Relaxed structures from a DFT study of randomly placed Cl atoms on Rh sites in RhAl (Pm-3m); 2.8 per 100 lattice sites, or 6% of the Rh sites

They can include metastable forms, forms that only their symmetry keeps from distorting, and reference structures, such as a clean host or a free molecule. Many lattices were held, and may come from another functional. Learned potentials proposed many of the starting structures, and made any amorphous part.

A periodic cell (106 Al, 6 Cl and 100 Rh atoms), relaxed in PBEsol with the lattice free:
212
Lattice="-0.0032 -11.9349 5.9501 3.0142 -5.9802 -11.9274 15.0404 2.9879 2.9752" pbc="T T T"
Al 4.647 -7.456 -10.542
Al 10.517 -4.501 -10.414
Cl 2.992 -8.38 -9.198
Rh 6.169 -8.992 -8.991
Rh 5.895 -5.977 -8.964
Rh 12.139 -5.971 -8.986
Rh 2.92 -5.898 -8.914
Cl 8.923 -6.175 -8.534
Al 4.232 -10.198 -7.652
Al 7.745 -10.4 -7.558
Al 16.409 -4.413 -7.568
Al 4.448 -13.507 -7.477
Al 10.658 -7.53 -7.461
Al 13.569 -7.457 -7.472
Al 4.52 -4.47 -7.456
Al 13.536 -4.49 -7.478
Al 10.566 -4.421 -7.475
Al 7.456 -4.379 -7.45
Al 7.387 -7.617 -7.322
Al 4.623 -7.501 -7.319
Cl 5.871 -11.625 -6.65
Rh 5.988 -14.964 -5.961
Rh 3.002 -14.931 -5.971
Rh 9.132 -11.958 -5.97
Rh 12.104 -11.949 -5.986
Rh 12.122 -8.98 -5.97
Rh 15.058 -8.959 -5.98
Rh 9.158 -8.943 -6.014
Rh 3.103 -5.97 -5.967
Rh 11.961 -5.975 -6.008
Rh 14.939 -5.983 -5.951
Rh 6.094 -5.9 -5.972
Rh 3.008 -2.989 -5.98
Rh 9.025 -2.98 -5.993
Rh 12.038 -2.965 -5.971
Rh 15.007 -2.992 -6.048
Rh 5.999 -2.914 -5.954
Rh 2.889 -11.955 -5.933
Rh 18.049 -8.998 -5.949
Rh 2.872 -8.948 -5.888
Rh 9.032 -5.949 -5.926
Cl 6.073 -9.251 -5.385
Al 4.492 -16.438 -4.484
Al 7.52 -16.423 -4.473
Al 4.534 -13.387 -4.521
Al 7.479 -13.38 -4.541
Al 10.551 -13.435 -4.492
Al 13.547 -13.429 -4.508
Al 13.559 -10.467 -4.487
Al 16.533 -10.454 -4.483
Al 10.58 -10.442 -4.497
Al 10.544 -7.462 -4.487
Al 13.514 -7.475 -4.485
Al 16.495 -7.464 -4.474
Al 7.597 -7.403 -4.458
Al 1.53 -4.472 -4.492
Al 4.53 -4.489 -4.492
Al 7.517 -4.467 -4.478
Al 10.503 -4.471 -4.489
Al 13.459 -4.512 -4.53
Al 10.526 -1.495 -4.484
Al 13.535 -1.485 -4.498
Al 16.55 -1.47 -4.487
Al 4.318 -10.503 -4.395
Al 7.704 -10.545 -4.422
Al 4.442 -7.417 -4.438
Al 16.476 -4.484 -4.423
Rh 15.015 -14.921 -3.093
Rh 3.015 -14.892 -3.013
Rh 6.01 -14.905 -3.017
Rh 12.034 -14.929 -3.016
Rh 9.015 -14.84 -3.018
Rh 2.957 -11.962 -2.956
Rh 15.044 -11.971 -3.005
Rh 6.011 -11.921 -3.004
Rh 9.075 -11.919 -2.967
Rh 12.046 -11.947 -3.005
Rh 12.017 -8.964 -2.99
Rh 14.963 -9.021 -2.991
Rh 9.033 -8.936 -2.995
Rh 14.956 -6.072 -2.981
Rh 2.985 -5.954 -2.972
Rh 6.019 -6.05 -2.991
Rh 12.015 -5.97 -2.995
Rh 5.997 -3.085 -3.002
Rh 3.013 -2.985 -3.005
Rh 8.965 -2.981 -3.005
Rh 11.929 -2.983 -3.003
Rh 2.994 -8.958 -2.907
Rh 6.009 -8.978 -2.885
Rh 9.037 -5.955 -2.948
Cl 14.995 -3.136 -2.923
Al 4.516 -13.415 -1.51
Al 7.507 -13.395 -1.519
Al 10.533 -13.43 -1.51
Al 13.538 -13.442 -1.53
Al 16.531 -13.439 -1.522
Al 4.507 -10.463 -1.471
Al 7.528 -10.453 -1.491
Al 13.531 -10.466 -1.505
Al 16.517 -10.457 -1.511
Al 1.49 -10.442 -1.482
Al 10.53 -10.439 -1.504
Al 1.488 -7.453 -1.461
Al 4.515 -7.477 -1.477
Al 7.528 -7.477 -1.49
Al 10.532 -7.462 -1.503
Al 13.515 -7.479 -1.5
Al 16.478 -7.471 -1.492
Al 1.494 -4.487 -1.509
Al 4.532 -4.507 -1.512
Al 7.507 -4.494 -1.508
Al 10.526 -4.471 -1.511
Al 13.477 -4.521 -1.464
Al 4.438 -1.584 -1.492
Al 7.603 -1.565 -1.48
Al 1.481 -1.507 -1.527
Al 10.541 -1.49 -1.513
Al 13.527 -1.483 -1.502
Al 16.56 -4.497 -1.426
Rh 15.044 -0.017 -0.093
Rh 2.999 -11.94 -0.006
Rh 6.015 -11.913 -0.022
Rh 9.029 -11.935 -0.011
Rh 12.025 -11.929 -0.037
Rh 15.034 -11.946 -0.028
Rh 2.998 -8.958 0.021
Rh 6.023 -8.96 0.035
Rh 9.041 -8.953 -0.013
Rh 12.034 -8.959 -0.016
Rh 15.022 -8.959 -0.009
Rh 3.027 -5.991 -0.023
Rh 6.036 -5.98 -0.01
Rh 9.035 -5.975 -0.002
Rh 12.015 -5.985 0.005
Rh 15.021 -5.966 -0.001
Rh 2.997 -3.046 -0.039
Rh 6.038 -2.972 -0.022
Rh 9.069 -3.01 -0.011
Rh 12.047 -2.988 -0.023
Rh 0.001 -0.007 -0.004
Rh 3.051 -0.028 -0.031
Rh 6.031 0.01 0.009
Rh 9.029 0.002 -0.019
Rh 12.034 0.001 -0.013
Rh 15.035 -2.987 0.081
Al 1.486 -13.426 1.459
Al 4.506 -13.408 1.484
Al 7.504 -13.407 1.478
Al 4.511 -10.46 1.498
Al 7.527 -10.464 1.485
Al 10.552 -10.454 1.472
Al 1.49 -10.448 1.49
Al 13.55 -10.442 1.47
Al 16.532 -10.446 1.48
Al 1.499 -7.468 1.503
Al 4.527 -7.469 1.492
Al 7.542 -7.468 1.479
Al 10.534 -7.471 1.479
Al 13.538 -7.455 1.475
Al 1.515 -4.493 1.479
Al 4.568 -4.483 1.457
Al 7.554 -4.493 1.465
Al 10.554 -4.485 1.478
Al 13.546 -4.468 1.496
Al 4.523 -1.506 1.453
Al 7.575 -1.476 1.454
Al 10.563 -1.491 1.471
Al 13.554 -1.499 1.474
Al 10.546 1.481 1.467
Al 13.554 1.476 1.455
Rh 2.903 -11.939 2.948
Rh 9.129 -11.93 2.947
Rh 12.098 -11.945 2.948
Rh 15.058 -11.88 2.925
Rh 12.039 -8.956 2.948
Rh 3.042 -5.967 2.875
Rh 6.153 -3.025 2.896
Rh 15.058 -0.035 2.863
Rh 9.044 -8.956 2.959
Rh 3.005 -8.944 2.985
Rh 6.049 -8.913 2.962
Rh 15.036 -8.9 2.958
Rh 6.06 -5.988 2.963
Rh 9.059 -5.974 2.966
Rh 12.045 -5.972 2.967
Rh 15.034 -5.953 2.98
Rh 9.079 -2.987 2.953
Rh 12.044 -2.996 2.961
Rh 15.04 -2.982 3.039
Rh 12.096 -0.016 2.967
Cl 6.015 -11.954 3.441
Al 10.556 -10.455 4.438
Al 13.545 -10.445 4.427
Al 10.547 -7.466 4.447
Al 13.528 -7.466 4.448
Al 1.487 -10.47 4.462
Al 4.433 -10.378 4.484
Al 7.607 -10.372 4.487
Al 4.587 -7.506 4.456
Al 7.55 -7.46 4.459
Al 7.588 -4.488 4.452
Al 10.565 -4.477 4.455
Al 13.543 -4.476 4.475
Al 13.54 -1.492 4.488
Rh 12.022 -8.96 5.909
Rh 14.98 -8.966 5.931
Rh 12.051 -5.971 5.942
Rh 15.023 -6.011 5.942
Rh 6.021 -8.967 5.962
Rh 9.053 -8.937 5.955
Al 13.534 -7.468 7.429

A periodic cell (106 Al, 6 Cl and 100 Rh atoms), relaxed in PBEsol with the lattice free:
212
Lattice="-2.9761 11.9904 5.9933 2.9856 -6.0027 12.0062 14.8834 2.9943 0.0076" pbc="T T T"
Al 10.377 1.571 1.415
Al 1.491 1.469 1.522
Al 4.465 1.465 1.532
Al 7.436 1.481 1.51
Al 7.457 4.516 1.517
Al 10.437 4.521 1.514
Al 13.409 4.485 1.515
Cl 5.505 5.954 2.938
Rh 5.937 -0.082 3.003
Rh 2.987 -0.01 3.028
Rh 0.028 2.914 2.996
Rh 14.867 2.905 3.015
Rh 2.978 2.99 3.039
Rh 8.931 3.006 2.998
Rh 11.897 3.096 3.019
Rh 2.961 5.946 3.006
Rh 8.984 6.005 3.008
Rh 11.969 6.064 3.001
Rh 5.973 2.893 3.053
Cl -0.431 6.177 3.081
Al 1.489 -1.53 4.528
Al 4.478 -1.524 4.503
Al 1.475 1.47 4.493
Al 4.476 1.48 4.505
Al 7.451 1.489 4.502
Al 13.4 1.465 4.539
Al 1.481 4.483 4.504
Al 7.447 4.514 4.489
Al 10.434 4.53 4.494
Al 13.412 4.482 4.498
Al 1.545 7.463 4.541
Al 7.461 7.484 4.485
Al 10.443 7.5 4.501
Al 7.437 10.505 4.465
Al 10.417 10.511 4.501
Al 10.415 1.606 4.556
Al 4.454 4.409 4.586
Al 13.398 7.422 4.574
Al 4.477 7.527 4.559
Al -1.615 7.627 4.673
Rh 8.981 0.037 5.95
Rh 8.857 11.994 5.891
Rh 2.967 -0.001 5.974
Rh 5.955 0.003 5.993
Rh 0.015 2.987 6.002
Rh 2.974 2.962 6.036
Rh 5.976 3.001 6.008
Rh 8.939 3.031 6.019
Rh 11.929 2.994 6.014
Rh 14.891 2.991 6.023
Rh 2.999 5.968 5.996
Rh 8.941 6.005 5.997
Rh 11.91 5.952 6.026
Rh 0.118 8.927 5.998
Rh 11.936 8.947 6.003
Rh 3.051 8.988 6.023
Rh 5.988 8.962 5.965
Rh 8.97 9.006 5.998
Rh -0.031 11.928 6.031
Rh 2.984 11.964 6.002
Rh 5.929 11.969 6.004
Cl 11.999 12.575 5.975
Rh 11.935 0 6.115
Rh 14.895 -0.013 6.077
Rh 0.033 5.973 6.108
Rh 5.985 5.989 6.085
Al 7.539 -1.346 7.398
Al 7.441 10.427 7.4
Al 1.484 -1.515 7.507
Al 10.408 -1.521 7.548
Al 4.418 -1.449 7.47
Al 1.493 1.483 7.5
Al 4.487 1.512 7.491
Al 7.449 1.54 7.493
Al 10.44 1.512 7.509
Al 13.395 1.487 7.533
Al 1.496 4.49 7.512
Al 4.486 4.502 7.513
Al 7.453 4.517 7.514
Al 10.43 4.495 7.503
Al 13.41 4.488 7.505
Al 1.52 7.469 7.517
Al 4.501 7.47 7.51
Al 7.47 7.484 7.508
Al 10.432 7.488 7.498
Al 13.401 7.493 7.522
Al 1.508 10.458 7.498
Al 4.492 10.469 7.496
Al 10.452 10.544 7.477
Al 13.404 10.47 7.545
Al -1.414 10.466 7.62
Al 10.275 13.4 7.644
Cl 6.2 -2.985 8.465
Rh 2.991 -0.004 8.941
Rh 8.934 0.087 8.924
Rh 2.928 -3.007 9.002
Rh 14.85 -0.006 9.035
Rh 5.955 0.089 9.006
Rh 0.012 2.985 8.973
Rh 2.991 2.992 8.998
Rh 8.951 3.038 9.004
Rh 11.921 3.004 9.006
Rh 14.892 2.985 9.006
Rh 5.969 3.052 8.994
Rh 2.991 5.974 8.999
Rh 8.953 5.958 9.001
Rh 11.919 5.991 9.003
Rh 3.006 8.948 8.975
Rh 8.959 8.901 9.001
Rh 0.042 8.962 9.017
Rh 5.984 8.995 8.968
Rh 11.903 8.991 9.013
Rh 5.891 12.002 8.981
Rh 11.9 0.009 9.07
Rh 0.014 5.977 9.067
Rh 5.972 6.004 9.056
Cl 8.424 11.9 9.095
Rh 11.936 11.935 9.114
Cl 8.673 -3.032 9.568
Al 4.493 -4.487 10.478
Al 1.502 -1.51 10.478
Al 4.5 -1.536 10.457
Al 13.413 -1.512 10.525
Al 16.385 -1.508 10.507
Al 10.478 -1.434 10.522
Al 1.509 1.48 10.464
Al 4.478 1.5 10.476
Al 7.463 1.526 10.479
Al 10.428 1.517 10.496
Al 13.398 1.491 10.518
Al 1.506 4.48 10.492
Al 4.479 4.499 10.499
Al 7.478 4.494 10.499
Al 10.436 4.501 10.508
Al 13.406 4.485 10.489
Al 1.507 7.472 10.506
Al 4.49 7.474 10.486
Al 7.467 7.484 10.497
Al 10.424 7.489 10.505
Al 13.382 7.498 10.483
Al 4.487 10.479 10.478
Al 10.425 10.483 10.531
Al 13.407 10.477 10.536
Al 7.38 -1.339 10.574
Al 7.417 10.385 10.591
Rh 2.999 -0.018 11.9
Rh 8.971 0.029 11.902
Rh 14.876 5.999 11.908
Rh 2.992 8.97 11.909
Rh 2.984 -5.92 12.006
Rh 3.006 -2.99 11.987
Rh 5.958 -3.047 12.015
Rh 11.898 -2.98 11.982
Rh 14.911 -3.011 12.016
Rh 5.934 0.006 12.032
Rh 11.936 0.023 12.049
Rh 14.896 -0.02 12
Rh 2.999 2.977 11.989
Rh 5.966 3.007 11.968
Rh 8.958 3.008 12.005
Rh 11.929 3.006 11.997
Rh 14.904 2.976 11.991
Rh -0.003 5.97 12.002
Rh 2.987 5.966 11.998
Rh 6.009 5.953 11.999
Rh 8.948 5.998 12.003
Rh 11.919 5.994 11.981
Rh 0.022 8.98 12.012
Rh 5.936 8.958 11.989
Rh 8.937 8.987 12.017
Rh 11.918 8.98 12.016
Rh 8.951 -3.002 12.14
Al 7.394 -1.597 13.448
Al 16.401 1.443 13.447
Al 1.451 1.543 13.358
Al 7.441 1.56 13.417
Al 4.567 7.329 13.417
Al 4.452 -1.518 13.52
Al 4.483 1.465 13.477
Al 10.434 1.495 13.519
Al 13.428 1.504 13.521
Al 4.482 4.434 13.509
Al 1.504 4.468 13.478
Al 7.463 4.479 13.513
Al 10.427 4.506 13.496
Al 13.405 4.488 13.473
Al 1.439 7.427 13.475
Al 7.433 7.524 13.539
Al 10.434 7.5 13.502
Al 13.421 7.481 13.486
Al 10.419 10.493 13.526
Al 13.402 10.486 13.516
Rh 11.915 5.984 14.937
Rh 14.907 5.955 14.89
Rh 5.964 2.884 15.001
Rh 2.997 2.972 14.992
Rh 11.894 2.99 14.994
Rh 14.839 3.022 15
Rh 8.951 3.077 14.996
Rh 5.969 5.871 14.986
Rh 0.037 5.978 15.005
Rh 3.017 5.962 14.991
Rh 8.933 6.047 14.991
Rh 8.993 9.012 15.001
Rh 11.95 9.004 14.985
Al 1.596 4.509 16.394
Al 13.33 7.496 16.415
Al 4.503 4.426 16.506
Al 7.458 4.471 16.492
Al 7.504 7.433 16.525
Al 10.427 7.504 16.481
Al 4.407 7.313 16.617

A periodic cell (106 Al, 6 Cl and 100 Rh atoms), relaxed in PBEsol with the lattice free:
212
Lattice="-0.0012 -5.9839 11.9811 -8.9606 8.9727 5.9899 -11.9499 -8.9757 -2.994" pbc="T T T"
Al -10.54 -7.57 -1.48
Al -13.467 -7.486 -1.504
Rh -11.978 -9 -0.003
Rh -14.933 -5.978 0.018
Rh -11.94 -5.985 -0.003
Rh -8.948 -2.986 0.042
Rh -5.953 -2.972 0.008
Rh -8.966 -5.976 0.091
Al -13.437 -7.463 1.477
Al -10.46 -7.497 1.485
Al -16.428 -4.49 1.503
Al -13.433 -4.465 1.491
Al -10.443 -4.471 1.495
Al -7.458 -4.481 1.508
Al -4.473 -4.48 1.473
Al -13.418 -1.486 1.505
Al -10.434 -1.493 1.501
Al -7.458 -1.498 1.507
Al -4.466 -1.496 1.471
Al -1.498 -1.504 1.457
Al -4.48 1.493 1.492
Rh -8.948 -8.984 2.888
Rh -11.918 -2.976 2.919
Rh -2.973 -2.99 2.869
Rh -2.982 0.005 2.935
Rh -11.958 -8.999 2.987
Rh -8.931 -5.999 3.017
Rh -5.98 -5.998 2.965
Rh -14.942 -5.943 2.978
Rh -11.929 -5.942 2.96
Rh -17.929 -3.054 2.99
Rh -14.917 -2.971 3.023
Rh -8.947 -2.984 3.014
Rh -5.959 -2.991 2.996
Rh -17.939 -0.112 2.995
Rh -14.941 0.011 2.981
Rh -11.926 -0.007 3.012
Rh -8.941 0.004 3.001
Rh -5.978 -0.004 2.972
Rh -5.967 2.939 2.994
Rh -8.926 2.984 3.001
Al -10.53 -10.59 4.38
Al -13.372 -7.466 4.402
Al -10.469 -7.424 4.414
Al -4.513 -4.587 4.397
Al -13.455 -4.509 4.429
Al -4.475 -1.413 4.412
Al -13.513 -10.496 4.489
Al -7.454 -7.467 4.513
Al -16.439 -4.476 4.488
Al -10.411 -4.48 4.487
Al -7.448 -4.465 4.508
Al -19.428 -1.527 4.479
Al -16.448 -1.517 4.483
Al -13.443 -1.466 4.468
Al -10.446 -1.493 4.508
Al -7.44 -1.489 4.499
Al -1.545 -1.511 4.488
Al -16.337 1.391 4.533
Al -13.414 1.508 4.494
Al -10.439 1.501 4.504
Al -7.457 1.478 4.501
Al -4.474 1.505 4.472
Al -13.424 4.485 4.475
Al -10.443 4.484 4.485
Al -7.464 4.472 4.482
Cl -9.328 -9.036 5.784
Cl -3.513 -3.105 5.915
Rh -17.931 -0.01 5.943
Rh -2.976 0.091 5.897
Rh -11.95 5.991 5.913
Rh -11.935 -12.008 6.008
Rh -11.891 -9.119 5.995
Rh -11.911 -6.163 5.982
Rh -5.967 -5.989 5.995
Rh -14.909 -5.869 5.967
Rh -8.934 -5.858 6.011
Cl -12.124 -3.215 6.04
Rh -17.991 -3.008 5.983
Rh -5.96 -2.982 6.003
Rh -15.031 -2.942 5.992
Rh -8.894 -2.903 5.998
Rh -14.896 -0.019 6.002
Rh -8.955 0.021 5.993
Rh -5.953 -0.014 5.995
Rh -11.93 0.063 5.989
Rh -14.935 2.994 5.984
Rh -11.941 3.033 5.996
Rh -8.959 2.991 5.987
Rh -5.995 2.985 5.96
Rh -8.962 5.97 5.973
Cl -14.883 -8.421 6.136
Al -4.529 1.537 7.402
Al -13.449 -10.5 7.497
Al -7.492 -7.481 7.467
Al -4.482 -7.51 7.471
Al -10.418 -7.439 7.544
Al -16.431 -4.488 7.474
Al -10.408 -4.47 7.511
Al -7.447 -4.452 7.489
Al -1.535 -4.494 7.498
Al -19.426 -1.509 7.465
Al -16.439 -1.501 7.468
Al -13.429 -1.464 7.51
Al -10.452 -1.483 7.49
Al -7.45 -1.476 7.499
Al -16.426 1.475 7.467
Al -13.433 1.501 7.481
Al -10.463 1.503 7.485
Al -7.481 1.49 7.489
Al -10.456 4.49 7.463
Al -7.48 4.479 7.481
Al -10.41 -10.585 7.607
Al -13.312 -7.458 7.587
Al -16.522 -7.444 7.564
Al -4.509 -4.563 7.583
Al -13.464 -4.55 7.56
Al -4.389 -1.362 7.618
Rh -17.963 -5.969 8.931
Rh -5.969 2.98 8.943
Rh -12.045 -11.997 9.016
Rh -11.927 -8.999 8.967
Rh -5.988 -8.973 8.966
Rh -14.946 -6.022 9.006
Rh -6.005 -5.995 9.006
Rh -3.045 -6.018 8.979
Rh -11.913 -5.943 9.023
Rh -8.936 -5.924 9.009
Rh -17.889 -2.998 8.979
Rh -14.873 -2.98 8.954
Rh -8.95 -2.96 8.99
Rh -5.952 -2.969 8.987
Rh -14.951 0.012 8.995
Rh -11.966 -0.007 8.981
Rh -9.011 0.012 8.995
Rh -6.066 0.009 9.003
Rh -11.946 2.984 8.979
Rh -8.968 2.988 8.971
Rh -8.995 5.977 8.968
Rh -14.914 -9.022 9.083
Rh -8.952 -8.876 9.056
Rh -11.92 -2.98 9.087
Rh -2.98 -3.024 9.086
Cl -8.888 -12.026 9.542
Al -19.553 -4.436 10.406
Al -16.292 -4.418 10.413
Al -13.455 -10.478 10.507
Al -10.51 -10.398 10.519
Al -7.396 -10.381 10.515
Al -16.369 -7.551 10.508
Al -13.419 -7.478 10.496
Al -10.434 -7.458 10.498
Al -7.467 -7.462 10.5
Al -4.492 -7.488 10.459
Al -13.411 -4.483 10.523
Al -10.429 -4.468 10.512
Al -7.456 -4.464 10.481
Al -4.489 -4.489 10.497
Al -1.518 -4.507 10.491
Al -16.381 -1.512 10.458
Al -13.427 -1.512 10.512
Al -10.455 -1.51 10.495
Al -7.471 -1.487 10.485
Al -4.476 -1.496 10.509
Al -13.43 1.46 10.491
Al -10.468 1.471 10.482
Al -7.494 1.502 10.482
Al -10.479 4.469 10.464
Al -7.481 4.48 10.461
Cl -17.906 -5.747 11.55
Rh -11.956 -8.955 11.948
Rh -8.995 5.959 11.907
Rh -14.827 -5.993 12.001
Rh -11.872 -5.984 11.999
Rh -8.925 -5.975 11.994
Rh -5.97 -5.983 11.981
Rh -2.997 -5.992 11.956
Rh -17.906 -3.026 11.975
Rh -14.962 -2.994 12.008
Rh -8.953 -2.991 11.993
Rh -5.998 -2.994 11.989
Rh -3.044 -2.999 12.034
Rh -11.905 -0.076 11.98
Rh -14.885 -0.012 11.975
Rh -8.955 -0.025 11.978
Rh -5.967 0.004 12
Rh -11.939 2.875 11.978
Rh -8.987 2.975 11.976
Rh -14.934 -8.966 12.053
Rh -11.94 -3.023 12.053
Al -16.45 -7.478 13.473
Al -19.42 -4.511 13.516
Al -16.443 -4.489 13.519
Al -13.414 -4.494 13.5
Al -10.431 -4.496 13.499
Al -7.461 -4.49 13.477
Al -16.467 -1.487 13.491
Al -13.426 -1.509 13.483
Al -10.437 -1.515 13.492
Al -7.454 -1.511 13.486
Al -4.484 -1.508 13.508
Al -7.522 1.438 13.47
Al -10.472 1.471 13.473
Rh -14.831 -2.986 14.981
Rh -11.876 -3.005 15.004
Rh -5.977 -0.075 14.981
Rh -11.948 -0.021 14.95
Rh -8.96 -0.014 14.978
Rh -9.056 2.952 14.977
Al -7.444 1.493 16.441
Al -10.47 1.484 16.451
Rh -8.97 2.963 17.952
